Relaxed surfaces of CaSn2P2 (P63/mmc)

Miller indices refer to the conventional cell with roughly a = 4.0 Å, c = 23.3 Å. A slab's termination, or an adsorbate's site, needn't be the most stable one. Unless it was free, the lattice is the bulk crystal's, which may come from another functional.

A (0001) slab (2 Ca, 4 P and 4 Sn atoms), relaxed in r2SCAN+rVV10:
10
Lattice="3.918 0 0 -1.959 3.3931 0 0 0 32.2852" pbc="T T F"
Sn 1.959 1.131 7.51
P 0 2.262 8.926
Ca 0 0 10.75
P 1.959 1.131 12.574
Sn 0 2.262 13.991
Sn 0 2.262 18.294
P 1.959 1.131 19.711
Ca 0 0 21.535
P 0 2.262 23.359
Sn 1.959 1.131 24.775
